Relaxed surfaces of LaMgCu2 (P63/mmc)

Miller indices refer to the conventional cell with roughly a = 4.6 Å, c = 9.2 Å. A slab's termination, or an adsorbate's site, needn't be the most stable one. Unless it was free, the lattice is the bulk crystal's, which may come from another functional.

A (0001) slab with La beyond the crystal's formula (Cu6La4Mg3, net moment 0.1 μB), relaxed in r2SCAN:
13
Lattice="4.5547 0 0 -2.2774 3.9445 0 0 0 29.5725" pbc="T T F"
La 0 2.63 7.952
Cu 2.277 1.315 9.538
Mg 0 0 10.134
Cu 0 2.63 10.707
La 2.277 1.315 12.466
Cu 0 2.63 14.206
Mg 0 0 14.786
Cu 2.277 1.315 15.367
La 0 2.63 17.106
Cu 2.277 1.315 18.865
Mg 0 0 19.438
Cu 0 2.63 20.035
La 2.277 1.315 21.621

A (0001) slab with Cu4La3 beyond the crystal's formula (Cu6La4Mg), relaxed in r2SCAN:
11
Lattice="4.5547 0 0 -2.2774 3.9445 0 0 0 26.0447" pbc="T T F"
La -0.012 2.623 7.333
Cu 2.269 3.94 8.838
Cu 2.27 1.311 8.851
La -0.001 2.629 10.628
Cu 2.276 1.314 12.529
Mg 0 0 13.022
Cu 0.001 2.63 13.516
La 2.279 1.316 15.417
Cu 0.008 0.005 17.207
Cu 0.007 2.634 17.194
La 2.29 1.322 18.711

A (0001) slab with Mg2 beyond the crystal's formula (Cu12La6Mg8, net moment 0.5 μB), relaxed in r2SCAN:
26
Lattice="4.5547 0 0 0 7.889 0 0 0 29.5725" pbc="T T F"
La 2.277 6.647 7.987
Mg 0 2.6 8.305
Cu 0 5.303 9.464
Cu 2.277 1.331 9.58
Mg 0 0.042 10.126
Mg 2.277 3.929 10.063
Cu 2.277 6.578 10.719
Cu 0 2.638 10.849
La 0 5.269 12.433
La 2.277 1.314 12.506
Cu 0 2.638 14.234
Cu 2.277 6.567 14.169
Mg 0 0 14.786
Mg 2.277 3.944 14.786
Cu 0 5.251 15.338
Cu 2.277 1.322 15.404
La 0 2.62 17.139
La 2.277 6.575 17.067
Cu 0 5.251 18.724
Cu 2.277 1.311 18.854
Mg 0 7.847 19.447
Mg 2.277 3.96 19.509
Cu 2.277 6.558 19.992
Cu 0 2.586 20.108
Mg 0 5.289 21.267
La 2.277 1.242 21.585
